Relaxed structures from a DFT study of Te on S's site in free-standing monolayer GaS

They can include metastable forms and reference structures, such as a clean host or a free molecule. Learned potentials proposed many of the starting structures, and made any amorphous part.

A slab (Ga72S71Te, charge +2), relaxed in r2SCAN+rVV10:
144
Lattice="21.4627 0 0 -10.7314 18.5873 0 0 0 21" pbc="T T F"
S 10.727 2.063 7.938
S 8.941 5.164 7.933
S 10.731 8.267 7.936
S -5.361 11.364 7.933
S 8.946 11.364 7.936
S 12.519 11.362 7.931
S 7.153 14.465 7.942
S 1.789 17.557 7.945
S 3.566 2.086 8.03
S 7.159 2.074 7.955
S 14.306 2.057 7.987
S 17.907 2.066 8.031
S -1.776 5.154 8.018
S 1.786 5.154 7.996
S 5.367 5.167 7.952
S 12.513 5.166 7.973
S 16.104 5.168 8.018
S -3.571 8.272 7.96
S -0.003 8.253 7.976
S 3.575 8.258 7.984
S 7.16 8.261 7.958
S 14.309 8.275 7.96
S -1.79 11.361 7.95
S 1.783 11.363 7.991
S 5.37 11.368 7.979
S -7.152 14.452 7.989
S -3.57 14.456 7.964
S 0.001 14.464 7.955
S 3.579 14.471 7.964
S 10.723 14.456 7.969
S -5.364 17.564 8.024
S -1.782 17.559 7.955
S 5.373 17.558 7.966
S 8.949 17.564 8.01
S 0.003 2.073 8.063
S -8.96 17.568 8.062
Ga 7.187 0.022 9.035
Ga 10.74 0.004 9.027
Ga 5.391 3.118 9.042
Ga 8.953 3.109 9.021
Ga 12.499 3.091 9.02
Ga 16.091 3.087 9.039
Ga -3.559 6.223 9.041
Ga 3.587 6.187 9.042
Ga 7.161 6.191 9.021
Ga 10.709 6.21 9.015
Ga 14.291 6.218 9.019
Ga -5.361 9.312 9.021
Ga -1.785 9.306 9.038
Ga 1.78 9.29 9.034
Ga 5.377 9.293 9.017
Ga 8.951 9.305 9.014
Ga 12.508 9.307 9.015
Ga -3.579 12.384 9.027
Ga -0.018 12.406 9.029
Ga 3.579 12.411 9.023
Ga 7.175 12.406 9.02
Ga 10.734 12.378 9.022
Ga 14.309 12.362 9.021
Ga -5.351 15.474 9.034
Ga -1.781 15.497 9.03
Ga 1.785 15.501 9.029
Ga 5.375 15.492 9.037
Ga 8.929 15.478 9.041
Ga 12.509 15.463 9.039
Ga 3.573 18.564 9.037
Ga 3.581 0.02 9.064
Ga 21.435 0.01 9.124
Ga -1.784 3.108 9.124
Ga 1.788 3.121 9.125
Ga 0.014 6.202 9.071
Ga 7.145 18.572 9.07
Ga 3.591 0.015 11.509
Ga 7.194 0.02 11.477
Ga 10.74 0.004 11.466
Ga 5.425 3.121 11.479
Ga 8.962 3.11 11.459
Ga 12.489 3.093 11.461
Ga 16.057 3.089 11.483
Ga 0.014 6.215 11.507
Ga 3.606 6.215 11.478
Ga 7.168 6.195 11.461
Ga 10.709 6.212 11.454
Ga 14.284 6.222 11.465
Ga -3.578 6.252 11.482
Ga -5.367 9.32 11.461
Ga -1.788 9.314 11.477
Ga 1.783 9.298 11.478
Ga 5.384 9.301 11.461
Ga 8.953 9.303 11.454
Ga 12.506 9.306 11.454
Ga -3.579 12.385 11.467
Ga -0.019 12.408 11.47
Ga 3.578 12.411 11.468
Ga 7.172 12.397 11.459
Ga 10.733 12.369 11.461
Ga 14.313 12.353 11.46
Ga 8.914 15.446 11.478
Ga 12.524 15.432 11.483
Ga -5.347 15.468 11.479
Ga -1.779 15.496 11.469
Ga 1.783 15.5 11.469
Ga 5.37 15.486 11.476
Ga 3.565 18.562 11.477
Ga 7.135 18.566 11.507
Ga 19.618 3.142 11.567
Ga 1.849 3.158 11.567
Ga 10.702 18.525 11.568
S 10.727 2.066 12.549
S 14.271 2.059 12.522
S 8.949 5.168 12.544
S 12.505 5.169 12.505
S 16.083 5.18 12.49
S -3.59 8.301 12.549
S 3.594 8.288 12.522
S 7.167 8.266 12.518
S 10.731 8.267 12.532
S 14.302 8.28 12.518
S 1.785 11.373 12.511
S 5.372 11.366 12.505
S 8.945 11.355 12.541
S 12.52 11.354 12.547
S -7.137 14.422 12.519
S 10.723 14.431 12.538
S -3.562 14.451 12.538
S 0.001 14.464 12.544
S 3.571 14.464 12.537
S -8.911 17.493 12.526
S -5.339 17.55 12.508
S -1.774 17.556 12.546
S 3.658 2.081 12.558
S 7.193 2.076 12.552
S 17.816 2.062 12.559
S -1.818 5.235 12.573
S 1.831 5.239 12.594
S 5.388 5.179 12.555
S -0.003 8.286 12.559
S -5.364 11.362 12.555
S -1.791 11.371 12.552
S 7.137 14.432 12.565
S 5.345 17.541 12.568
S 8.897 17.482 12.58
S 1.779 17.554 12.557
Te 0.005 2.072 13.069

A slab (Ga72S71Te, charge +2), relaxed in r2SCAN+rVV10:
144
Lattice="21.4627 0 0 -10.7314 18.5873 0 0 0 21" pbc="T T F"
S 10.73 2.063 7.944
S 8.95 5.161 7.941
S 12.522 5.166 7.933
S 16.096 5.165 7.939
S 7.159 8.265 7.937
S 10.733 8.26 7.925
S 14.307 8.257 7.937
S -5.363 11.361 7.949
S 1.789 11.367 7.949
S 5.363 11.362 7.923
S 8.942 11.354 7.935
S 12.523 11.355 7.946
S -3.577 14.464 7.95
S -0.003 14.459 7.939
S -1.794 17.552 7.948
S -0.004 2.067 8.048
S 3.565 2.061 8.009
S 7.157 2.056 7.954
S 14.309 2.073 7.967
S 17.899 2.081 8.006
S -1.796 5.145 8.003
S 5.373 5.157 8.003
S -3.581 8.257 7.963
S -0.004 8.255 8.011
S 3.58 8.269 7.99
S -1.788 11.365 7.963
S -7.146 14.461 7.957
S 3.571 14.453 7.95
S 7.151 14.451 7.984
S 10.739 14.455 7.996
S -8.946 17.568 8.007
S -5.37 17.558 7.959
S 1.783 17.552 7.968
S 5.37 17.561 8.015
S 8.96 17.57 8.05
S 1.782 5.141 8.055
Ga 10.716 0.002 9.02
Ga 14.286 0.013 9.028
Ga 5.382 3.074 9.037
Ga 8.947 3.098 9.014
Ga 12.507 3.112 9.013
Ga 16.088 3.12 9.037
Ga 3.59 6.204 9.035
Ga 7.186 6.21 9.016
Ga 10.74 6.202 9.008
Ga 14.306 6.196 9.015
Ga 17.863 6.195 9.038
Ga -1.812 9.307 9.029
Ga 1.79 9.32 9.03
Ga 5.393 9.314 9.016
Ga 8.956 9.288 9.01
Ga 12.518 9.282 9.008
Ga 16.082 9.295 9.013
Ga -7.152 12.389 9.014
Ga -3.582 12.404 9.02
Ga 0.002 12.406 9.024
Ga 3.585 12.387 9.022
Ga 7.152 12.362 9.016
Ga 10.732 12.363 9.016
Ga -8.919 15.488 9.037
Ga -5.356 15.495 9.032
Ga -1.787 15.49 9.024
Ga 1.777 15.479 9.024
Ga 5.348 15.472 9.03
Ga 8.942 15.474 9.035
Ga -3.576 18.578 9.032
Ga 0.026 0.009 9.12
Ga 17.885 0.024 9.062
Ga -1.792 3.102 9.122
Ga 1.793 3.069 9.12
Ga -0.025 6.188 9.063
Ga -7.137 18.575 9.069
Ga 10.74 6.204 11.448
Ga 8.958 9.287 11.448
Ga 12.516 9.281 11.448
Ga 10.716 0.002 11.461
Ga 14.279 0.012 11.472
Ga 17.874 0.019 11.503
Ga 5.417 3.076 11.478
Ga 8.957 3.1 11.454
Ga 12.497 3.114 11.454
Ga 16.053 3.123 11.474
Ga -0.026 6.2 11.504
Ga 3.609 6.232 11.482
Ga 7.193 6.213 11.458
Ga 14.299 6.199 11.455
Ga 17.844 6.224 11.474
Ga -1.814 9.315 11.472
Ga 1.792 9.327 11.474
Ga 5.399 9.321 11.456
Ga 16.076 9.303 11.454
Ga -7.148 12.38 11.454
Ga -3.581 12.404 11.461
Ga 0.002 12.408 11.463
Ga 3.584 12.387 11.461
Ga 7.148 12.353 11.455
Ga 10.732 12.355 11.457
Ga 8.927 15.443 11.481
Ga -8.903 15.457 11.477
Ga -5.35 15.489 11.472
Ga -1.784 15.489 11.463
Ga 1.776 15.478 11.463
Ga 5.343 15.466 11.473
Ga -7.125 18.568 11.503
Ga -3.567 18.575 11.472
Ga 1.854 3.102 11.562
Ga 19.61 3.137 11.561
Ga 10.759 18.526 11.561
S 7.194 2.058 12.544
S 10.731 2.066 12.53
S 14.273 2.075 12.528
S 1.821 5.218 12.526
S 5.394 5.169 12.497
S 8.958 5.165 12.525
S 12.514 5.17 12.531
S -3.601 8.287 12.533
S -0.005 8.285 12.512
S 3.599 8.298 12.51
S 7.167 8.27 12.53
S 10.734 8.26 12.532
S 14.301 8.262 12.527
S 8.942 11.345 12.532
S 12.525 11.346 12.52
S -5.365 11.359 12.524
S -1.79 11.374 12.527
S 1.79 11.377 12.543
S -7.129 14.428 12.54
S 3.563 14.447 12.542
S 7.135 14.42 12.516
S 10.74 14.431 12.504
S -3.568 14.456 12.542
S -0.003 14.458 12.549
S -1.783 17.548 12.544
S 1.774 17.549 12.523
S 5.344 17.546 12.508
S 8.912 17.498 12.531
S 3.658 2.056 12.575
S 17.804 2.076 12.574
S -1.839 5.229 12.577
S 16.074 5.178 12.557
S 5.365 11.361 12.554
S -8.895 17.489 12.577
S -5.341 17.541 12.568
Te -0.007 2.069 13.077

A slab (Ga72S71Te, charge +1, net moment 1 μB), relaxed in r2SCAN+rVV10:
144
Lattice="21.4627 0 0 -10.7314 18.5873 0 0 0 21" pbc="T T F"
S 3.576 2.07 8.047
S 7.155 2.063 7.977
S 10.732 2.063 7.973
S 14.305 2.062 7.975
S 1.792 5.159 8.048
S 5.365 5.163 7.981
S 8.942 5.161 7.979
S 12.522 5.161 7.971
S 16.096 5.167 7.986
S -3.574 8.266 7.975
S 0.001 8.257 7.997
S 3.575 8.262 7.977
S 7.152 8.261 7.981
S 10.734 8.262 7.981
S 14.313 8.263 7.97
S -5.363 11.361 7.973
S -1.788 11.355 7.989
S 1.789 11.355 7.99
S 5.364 11.361 7.976
S 8.943 11.363 7.976
S 12.523 11.363 7.974
S -7.15 14.458 7.975
S -3.58 14.46 7.991
S 0.002 14.458 7.997
S 3.581 14.46 7.986
S 7.152 14.458 7.974
S 10.734 14.457 7.981
S -5.369 17.559 7.998
S -1.791 17.558 7.99
S 1.793 17.557 7.985
S 5.368 17.556 8
S 17.889 2.07 8.076
S -1.787 5.163 8.066
S -8.943 17.556 8.056
S 8.95 17.554 8.065
S 0.007 2.067 8.164
Ga 8.945 3.093 9.047
Ga 12.515 3.098 9.048
Ga 7.155 6.195 9.049
Ga 10.734 6.191 9.041
Ga 14.301 6.203 9.05
Ga -5.366 9.298 9.047
Ga 5.363 9.297 9.047
Ga 8.942 9.297 9.04
Ga 12.527 9.298 9.041
Ga -7.15 12.392 9.047
Ga 7.152 12.392 9.047
Ga 10.735 12.388 9.049
Ga 7.154 0.006 9.065
Ga 10.733 0.004 9.053
Ga 14.304 0.005 9.065
Ga 5.393 3.109 9.072
Ga 16.059 3.114 9.071
Ga 0.011 6.217 9.1
Ga 3.601 6.213 9.072
Ga 17.86 6.222 9.071
Ga -1.791 9.292 9.065
Ga 1.794 9.291 9.065
Ga -3.58 12.39 9.053
Ga 0.001 12.388 9.056
Ga 3.58 12.393 9.053
Ga -5.37 15.489 9.065
Ga -1.792 15.493 9.056
Ga 1.795 15.494 9.056
Ga 5.37 15.483 9.065
Ga 8.94 15.451 9.071
Ga 12.527 15.458 9.072
Ga -7.136 18.584 9.101
Ga 7.137 18.571 9.098
Ga 1.829 3.119 9.156
Ga 19.655 3.117 9.152
Ga 10.74 18.554 9.154
Ga 7.163 0.004 11.504
Ga 10.733 0.003 11.492
Ga 14.296 0.003 11.503
Ga 5.427 3.111 11.507
Ga 8.955 3.095 11.486
Ga 12.505 3.1 11.486
Ga 16.023 3.117 11.507
Ga 0.012 6.23 11.537
Ga 3.621 6.242 11.507
Ga 7.162 6.199 11.489
Ga 10.734 6.194 11.48
Ga 14.293 6.207 11.487
Ga 17.84 6.252 11.507
Ga -5.372 9.306 11.486
Ga -1.794 9.3 11.504
Ga 1.796 9.3 11.504
Ga 5.369 9.305 11.486
Ga 8.944 9.296 11.481
Ga 12.525 9.297 11.48
Ga -7.146 12.382 11.486
Ga -3.579 12.39 11.492
Ga 0 12.39 11.495
Ga 3.579 12.393 11.492
Ga 7.149 12.382 11.485
Ga 10.735 12.38 11.488
Ga 8.925 15.419 11.507
Ga 12.543 15.426 11.507
Ga -5.364 15.483 11.504
Ga -1.789 15.492 11.495
Ga 1.792 15.493 11.495
Ga 5.364 15.477 11.503
Ga -7.124 18.577 11.537
Ga 7.126 18.565 11.537
Ga 1.896 3.158 11.598
Ga 19.585 3.158 11.6
Ga 10.74 18.474 11.6
S 7.159 8.267 12.549
S 10.734 8.262 12.54
S 3.673 2.065 12.605
S 7.192 2.065 12.586
S 10.732 2.066 12.566
S 14.268 2.065 12.587
S 17.792 2.065 12.573
S -1.832 5.25 12.585
S 1.837 5.246 12.604
S 5.388 5.176 12.584
S 8.95 5.164 12.551
S 12.514 5.165 12.559
S 16.073 5.18 12.578
S -3.595 8.298 12.588
S 0.001 8.291 12.594
S 3.595 8.294 12.586
S 14.305 8.268 12.559
S -5.365 11.36 12.566
S -1.789 11.366 12.566
S 1.791 11.367 12.565
S 5.367 11.36 12.562
S 8.942 11.354 12.554
S 12.524 11.353 12.556
S -7.133 14.425 12.587
S 7.135 14.424 12.588
S 10.734 14.43 12.583
S -3.571 14.453 12.564
S 0.002 14.458 12.555
S 3.573 14.453 12.569
S -8.89 17.473 12.595
S -5.34 17.541 12.594
S 5.339 17.539 12.59
S 8.898 17.472 12.584
S -1.781 17.554 12.565
S 1.782 17.553 12.57
Te 0.006 2.066 13.03

A slab (Ga72S71Te, charge +1, net moment 1 μB), relaxed in r2SCAN+rVV10:
144
Lattice="21.4627 0 0 -10.7314 18.5873 0 0 0 21" pbc="T T F"
S 10.731 2.062 7.945
S 8.948 5.161 7.948
S 12.522 5.164 7.944
S 7.159 8.263 7.949
S 10.734 8.26 7.938
S 14.31 8.26 7.944
S -5.363 11.36 7.946
S 5.363 11.362 7.94
S 8.944 11.357 7.946
S 12.524 11.357 7.949
S 3.567 2.063 8.018
S 7.158 2.058 7.962
S 14.308 2.069 7.967
S 17.897 2.077 8.017
S -1.793 5.15 8.012
S 1.783 5.146 8.048
S 5.37 5.159 7.997
S 16.097 5.165 7.958
S -3.579 8.261 7.96
S -0.005 8.255 8.002
S 3.578 8.267 7.988
S -1.789 11.361 7.962
S 1.787 11.363 7.96
S -7.148 14.458 7.961
S -3.577 14.46 7.958
S -0.002 14.458 7.952
S 3.573 14.456 7.96
S 7.152 14.454 7.981
S 10.738 14.456 7.988
S -8.947 17.564 8.013
S -5.37 17.557 7.975
S -1.791 17.553 7.957
S 1.785 17.554 7.964
S 5.37 17.561 8.008
S 8.957 17.566 8.044
S -0.003 2.066 8.068
Ga 10.723 0.004 9.03
Ga 14.29 0.01 9.04
Ga 5.384 3.082 9.047
Ga 8.952 3.096 9.025
Ga 12.509 3.106 9.024
Ga 16.082 3.114 9.046
Ga 3.589 6.204 9.045
Ga 7.179 6.204 9.026
Ga 10.739 6.199 9.019
Ga 14.304 6.2 9.026
Ga 17.868 6.206 9.047
Ga -1.808 9.305 9.04
Ga 1.785 9.311 9.041
Ga 5.385 9.308 9.026
Ga 8.955 9.29 9.02
Ga 12.522 9.288 9.019
Ga 16.089 9.298 9.024
Ga -7.148 12.386 9.024
Ga -3.582 12.395 9.03
Ga -0.004 12.4 9.033
Ga 3.58 12.389 9.031
Ga 7.154 12.371 9.026
Ga 10.736 12.371 9.026
Ga -8.924 15.481 9.047
Ga -5.359 15.488 9.041
Ga -1.789 15.49 9.033
Ga 1.779 15.487 9.033
Ga 5.354 15.478 9.04
Ga 8.944 15.473 9.045
Ga -3.573 18.58 9.041
Ga 0.019 -0.002 9.128
Ga 17.883 0.015 9.072
Ga 1.796 3.081 9.128
Ga 19.667 3.106 9.128
Ga -0.019 6.196 9.074
Ga -7.142 18.577 9.077
Ga 10.724 0.003 11.469
Ga 14.282 0.008 11.479
Ga 17.872 0.009 11.512
Ga 5.418 3.084 11.485
Ga 8.961 3.098 11.463
Ga 12.499 3.107 11.462
Ga 16.048 3.116 11.482
Ga -0.02 6.208 11.512
Ga 3.608 6.233 11.488
Ga 7.186 6.208 11.466
Ga 10.739 6.201 11.457
Ga 14.297 6.204 11.464
Ga 17.848 6.234 11.482
Ga -1.811 9.312 11.479
Ga 1.788 9.319 11.481
Ga 5.391 9.316 11.464
Ga 8.957 9.289 11.457
Ga 12.52 9.287 11.457
Ga 16.083 9.306 11.462
Ga -7.145 12.377 11.463
Ga -3.581 12.396 11.468
Ga -0.004 12.402 11.471
Ga 3.58 12.39 11.469
Ga 7.151 12.362 11.463
Ga 10.737 12.363 11.466
Ga 8.929 15.442 11.487
Ga -8.908 15.45 11.484
Ga -5.353 15.481 11.48
Ga -1.787 15.488 11.471
Ga 1.778 15.486 11.471
Ga 5.349 15.472 11.481
Ga -7.131 18.57 11.511
Ga -3.564 18.578 11.48
Ga 1.861 3.118 11.568
Ga 19.602 3.143 11.567
Ga 10.751 18.511 11.567
S 10.732 2.065 12.548
S 14.272 2.071 12.547
S 1.823 5.225 12.55
S 5.392 5.171 12.52
S 8.957 5.164 12.536
S 12.514 5.168 12.539
S -0.005 8.286 12.54
S 3.596 8.296 12.529
S 7.166 8.268 12.537
S 10.735 8.26 12.538
S 14.303 8.265 12.539
S 8.944 11.348 12.539
S 12.526 11.348 12.535
S -5.365 11.359 12.546
S -1.791 11.371 12.546
S 1.788 11.374 12.549
S 7.136 14.423 12.535
S 10.738 14.431 12.529
S 3.565 14.45 12.548
S 5.344 17.546 12.533
S 1.776 17.55 12.543
S 3.66 2.059 12.582
S 7.194 2.06 12.554
S 17.803 2.072 12.58
S -1.837 5.233 12.586
S 16.075 5.178 12.557
S -3.599 8.291 12.554
S 5.365 11.361 12.555
S -7.131 14.426 12.554
S -3.568 14.453 12.551
S -0.002 14.458 12.552
S -8.896 17.484 12.587
S -5.341 17.54 12.569
S -1.781 17.549 12.552
S 8.908 17.491 12.554
Te -0.005 2.067 13.062

A slab (Ga72S71Te), relaxed in r2SCAN+rVV10:
144
Lattice="21.4627 0 0 -10.7314 18.5873 0 0 0 21" pbc="T T F"
S 3.567 2.069 8.023
S 7.153 2.063 7.97
S 10.732 2.063 7.961
S 14.31 2.063 7.97
S 17.897 2.069 8.022
S -1.786 5.152 8.022
S 1.787 5.152 8.023
S 5.364 5.162 7.974
S 8.943 5.162 7.96
S 12.521 5.162 7.96
S 16.1 5.162 7.974
S -3.574 8.261 7.97
S 0.001 8.252 7.99
S 3.575 8.261 7.969
S 7.154 8.261 7.96
S 10.732 8.261 7.955
S 14.31 8.261 7.96
S -5.363 11.36 7.961
S -1.787 11.357 7.972
S 1.788 11.357 7.973
S 5.364 11.36 7.961
S 8.943 11.36 7.96
S 12.521 11.36 7.96
S -7.153 14.459 7.97
S -3.578 14.459 7.973
S 0.001 14.457 7.969
S 3.579 14.459 7.973
S 7.153 14.459 7.97
S 10.732 14.459 7.974
S -8.951 17.562 8.023
S -5.373 17.559 7.99
S -1.791 17.555 7.973
S 1.792 17.555 7.973
S 5.374 17.559 7.99
S 8.952 17.562 8.023
S 0 2.065 8.094
Ga 10.732 0.001 9.042
Ga 8.946 3.098 9.036
Ga 12.518 3.098 9.036
Ga 7.157 6.197 9.038
Ga 10.732 6.197 9.031
Ga 14.307 6.197 9.038
Ga -5.367 9.296 9.036
Ga 5.368 9.296 9.036
Ga 8.944 9.293 9.031
Ga 12.52 9.293 9.031
Ga -7.153 12.389 9.036
Ga -3.577 12.391 9.042
Ga 0 12.392 9.045
Ga 3.578 12.391 9.042
Ga 7.154 12.389 9.036
Ga 10.732 12.389 9.038
Ga -1.787 15.489 9.045
Ga 1.788 15.489 9.045
Ga 3.579 0 9.085
Ga 7.155 0.002 9.052
Ga 14.308 0.002 9.052
Ga 17.885 0 9.084
Ga 1.802 3.106 9.136
Ga 5.378 3.102 9.058
Ga 16.086 3.102 9.058
Ga 19.662 3.106 9.135
Ga 0 6.197 9.085
Ga 3.587 6.204 9.058
Ga 17.877 6.203 9.058
Ga -1.79 9.294 9.052
Ga 1.791 9.293 9.052
Ga -5.367 15.488 9.052
Ga 5.368 15.488 9.052
Ga 8.941 15.478 9.058
Ga 12.523 15.478 9.058
Ga 10.732 18.572 9.136
Ga 7.164 0 11.49
Ga 10.732 0 11.48
Ga 14.3 0 11.49
Ga 5.412 3.104 11.492
Ga 8.955 3.1 11.473
Ga 12.508 3.1 11.473
Ga 16.052 3.104 11.492
Ga 0 6.21 11.52
Ga 3.606 6.232 11.492
Ga 7.164 6.201 11.475
Ga 10.732 6.199 11.468
Ga 14.3 6.201 11.475
Ga 17.858 6.232 11.492
Ga -5.373 9.304 11.473
Ga -1.793 9.302 11.49
Ga 1.794 9.301 11.49
Ga 5.374 9.304 11.473
Ga 8.946 9.292 11.468
Ga 12.518 9.292 11.468
Ga -7.149 12.38 11.473
Ga -3.577 12.392 11.479
Ga 0 12.395 11.482
Ga 3.578 12.392 11.48
Ga 7.15 12.38 11.473
Ga 10.732 12.381 11.476
Ga 8.926 15.447 11.492
Ga 12.538 15.447 11.492
Ga -5.361 15.482 11.489
Ga -1.785 15.488 11.482
Ga 1.786 15.488 11.482
Ga 5.362 15.482 11.49
Ga -7.141 18.58 11.52
Ga 7.143 18.58 11.519
Ga 1.869 3.144 11.574
Ga 19.593 3.145 11.574
Ga 10.732 18.494 11.575
S 8.95 5.166 12.547
S 12.514 5.166 12.547
S 7.16 8.266 12.546
S 10.732 8.261 12.544
S 14.303 8.266 12.547
S 8.942 11.352 12.547
S 12.522 11.352 12.546
S 3.66 2.065 12.594
S 7.188 2.065 12.566
S 10.732 2.065 12.554
S 14.275 2.065 12.566
S 17.803 2.065 12.594
S -1.829 5.235 12.595
S 1.83 5.235 12.593
S 5.385 5.174 12.562
S 16.079 5.174 12.562
S -3.593 8.291 12.566
S 0 8.283 12.572
S 3.594 8.29 12.566
S -5.365 11.359 12.554
S -1.788 11.367 12.558
S 1.789 11.367 12.558
S 5.366 11.359 12.554
S -7.137 14.428 12.566
S 7.138 14.428 12.566
S 10.732 14.435 12.562
S -3.57 14.453 12.558
S 0 14.457 12.558
S 3.571 14.453 12.558
S -8.901 17.483 12.594
S -5.346 17.544 12.572
S 5.347 17.544 12.572
S 8.902 17.483 12.594
S -1.781 17.551 12.558
S 1.782 17.551 12.558
Te 0 2.066 13.045

A slab (Ga72S71Te), relaxed in r2SCAN+rVV10:
144
Lattice="21.4627 0 0 -10.7314 18.5873 0 0 0 21" pbc="T T F"
S 3.569 2.07 8.015
S 7.158 2.064 7.968
S 10.736 2.064 7.965
S 14.312 2.064 7.974
S 17.897 2.07 8.021
S -1.784 5.156 8.017
S 1.79 5.154 8.014
S 5.368 5.165 7.97
S 8.947 5.165 7.962
S 12.524 5.164 7.965
S 16.101 5.164 7.974
S -3.571 8.265 7.97
S 0.004 8.256 7.987
S 3.579 8.265 7.969
S 7.158 8.264 7.963
S 10.735 8.263 7.961
S 14.313 8.263 7.965
S -5.359 11.363 7.965
S -1.783 11.36 7.975
S 1.792 11.361 7.976
S 5.368 11.363 7.967
S 8.946 11.362 7.967
S 12.524 11.362 7.966
S -7.149 14.46 7.972
S -3.573 14.461 7.976
S 0.005 14.459 7.975
S 3.583 14.461 7.98
S 7.156 14.46 7.977
S 10.734 14.459 7.977
S -8.948 17.561 8.02
S -5.368 17.56 7.988
S -1.786 17.556 7.975
S 1.795 17.556 7.979
S 5.375 17.559 7.994
S 8.953 17.561 8.023
S 0.001 2.065 8.087
Ga 10.735 0.003 9.047
Ga 8.949 3.1 9.038
Ga 12.521 3.1 9.041
Ga 7.16 6.199 9.038
Ga 10.735 6.199 9.036
Ga 14.31 6.199 9.042
Ga -5.363 9.298 9.039
Ga 5.371 9.297 9.039
Ga 8.947 9.295 9.038
Ga 12.523 9.295 9.038
Ga -7.149 12.392 9.041
Ga -3.573 12.394 9.046
Ga 0.005 12.394 9.05
Ga 3.582 12.393 9.049
Ga 7.157 12.391 9.044
Ga 10.735 12.391 9.044
Ga -1.784 15.491 9.05
Ga 3.582 0.001 9.079
Ga 7.159 0.004 9.051
Ga 14.311 0.004 9.057
Ga 17.887 0.001 9.085
Ga 1.804 3.107 9.126
Ga 5.38 3.103 9.051
Ga 16.088 3.104 9.058
Ga 19.663 3.108 9.129
Ga -3.584 6.207 9.055
Ga 0.004 6.199 9.078
Ga 3.589 6.205 9.052
Ga -1.786 9.296 9.051
Ga 1.795 9.296 9.052
Ga -8.937 15.478 9.058
Ga -5.363 15.49 9.053
Ga 1.792 15.491 9.053
Ga 5.371 15.489 9.059
Ga 8.945 15.479 9.061
Ga 10.734 18.573 9.132
Ga 7.167 0.002 11.489
Ga 10.735 0.003 11.485
Ga 14.304 0.002 11.495
Ga 5.414 3.106 11.486
Ga 8.959 3.102 11.475
Ga 12.512 3.102 11.478
Ga 16.056 3.107 11.493
Ga 0.004 6.212 11.513
Ga 3.607 6.233 11.486
Ga 7.166 6.203 11.476
Ga 10.735 6.201 11.473
Ga 14.304 6.203 11.479
Ga 17.861 6.235 11.49
Ga -5.369 9.306 11.477
Ga -1.789 9.303 11.489
Ga 1.797 9.303 11.49
Ga 5.377 9.305 11.476
Ga 8.949 9.294 11.475
Ga 12.521 9.294 11.475
Ga -7.145 12.382 11.478
Ga -3.573 12.394 11.483
Ga 0.005 12.396 11.487
Ga 3.582 12.393 11.486
Ga 7.154 12.382 11.481
Ga 10.735 12.383 11.482
Ga 8.93 15.449 11.496
Ga 12.541 15.448 11.492
Ga -5.358 15.484 11.491
Ga -1.782 15.49 11.486
Ga 1.79 15.49 11.489
Ga 5.366 15.484 11.497
Ga -7.139 18.583 11.514
Ga 7.146 18.582 11.52
Ga 1.87 3.145 11.565
Ga 19.596 3.148 11.568
Ga 10.735 18.495 11.57
S 8.952 5.167 12.549
S 3.661 2.068 12.586
S 7.189 2.068 12.564
S 10.734 2.068 12.558
S 14.28 2.068 12.57
S 17.809 2.068 12.592
S -1.825 5.237 12.588
S 1.832 5.235 12.586
S 5.385 5.174 12.558
S 12.517 5.168 12.551
S 16.084 5.176 12.564
S -3.589 8.291 12.566
S 0.004 8.283 12.569
S 3.597 8.29 12.564
S 7.163 8.266 12.55
S 10.735 8.263 12.551
S 14.308 8.268 12.551
S -5.361 11.361 12.558
S -1.785 11.367 12.561
S 1.793 11.367 12.562
S 5.37 11.359 12.56
S 8.946 11.353 12.554
S 12.526 11.354 12.553
S -7.133 14.431 12.568
S 7.142 14.43 12.572
S 10.736 14.438 12.567
S -3.568 14.456 12.561
S 0.003 14.459 12.564
S 3.575 14.454 12.565
S -8.897 17.486 12.589
S -5.344 17.547 12.57
S 5.352 17.547 12.577
S 8.906 17.487 12.594
S -1.78 17.554 12.561
S 1.786 17.554 12.564
Te 0.004 2.068 13.039
